Relaxed point defects in MgGeP2 (I-42d)

Each is one defect in a periodic cell, named by the atoms that it adds and removes. Nearby atoms may have rearranged, and its site needn't be the most stable one. Unless it was free, the lattice is the bulk crystal's, which may come from another functional.

One interstitial P atom (Ge12Mg12P25, charge +4, atomic moments summing to 0.5 μB), loosely relaxed in r2SCAN+rVV10:
49
Lattice="2.8787 -8.6361 -5.2814 2.8787 8.6361 -5.2814 8.6361 -2.8787 5.2814" pbc="T T T"
P 6.528 0.552 -8.556
Mg 6.07 -2.692 -8.178
Ge 8.619 -0.187 -7.55
P 4.895 0.974 -7.029
P 4.435 -4.131 -6.92
P 7.332 -1.594 -6.28
Ge 5.71 -5.508 -5.558
Ge 5.913 -0.154 -5.18
Mg 8.741 2.937 -5.111
Mg 8.741 -3.177 -4.958
P 3.643 -6.301 -4.607
P 4.558 4.235 -4.107
P 12.619 -4.611 -3.981
P 10.409 -1.498 -4.001
P 7.071 1.42 -3.967
P 4.455 -1.43 -3.936
P 6.873 -4.499 -3.84
Mg 8.714 -0.049 -2.761
Ge 11.585 -2.996 -2.707
Mg 2.856 0.014 -2.662
Ge 5.734 2.813 -2.682
Mg 8.652 -5.846 -2.611
Ge 5.785 -2.827 -2.648
Mg 8.452 5.761 -2.609
Mg 2.723 -5.245 -2.4
P 7.231 -1.537 -1.39
P 10.066 1.612 -1.432
P 10.059 -4.106 -1.344
P 1.536 -1.615 -1.295
P 4.229 1.639 -1.342
P 7.14 4.061 -1.316
P 7.217 -7.388 -1.189
P 4.491 -4.067 -1.189
P 10.711 -9.589 -0.897
Mg 11.547 0.068 -0.167
Mg 11.238 5.312 -0.185
Mg 11.55 -5.706 -0.069
Mg 5.67 -0.033 -0.086
Ge 8.503 2.664 -0.085
Ge 8.634 -2.785 -0.036
Ge 8.74 -8.555 0.123
Ge 2.973 -2.857 0.057
P 10.045 -1.41 1.189
P 7.269 1.286 1.306
P 9.841 -6.955 1.351
P 7.363 -4.08 1.436
P 4.081 -1.302 1.398
Ge 8.875 0.124 2.484
Ge 8.582 -5.596 2.677
